Relaxed crystal structures

Bi4SiSe7 (P-3m1), relaxed in r2SCAN+rVV10:
{"group": "P-3m1", "cell": {"a": 4.096, "c": 22.82}, "sites": [["Bi", "2d", "1/3", "2/3", 0.1519], ["Bi", "2d", "1/3", "2/3", 0.4143], ["Si", "1a", 0, 0, 0], ["Se", "1b", 0, 0, 0.5], ["Se", "2c", 0, 0, 0.2212], ["Se", "2d", "1/3", "2/3", 0.655], ["Se", "2d", "1/3", "2/3", 0.9356]]}
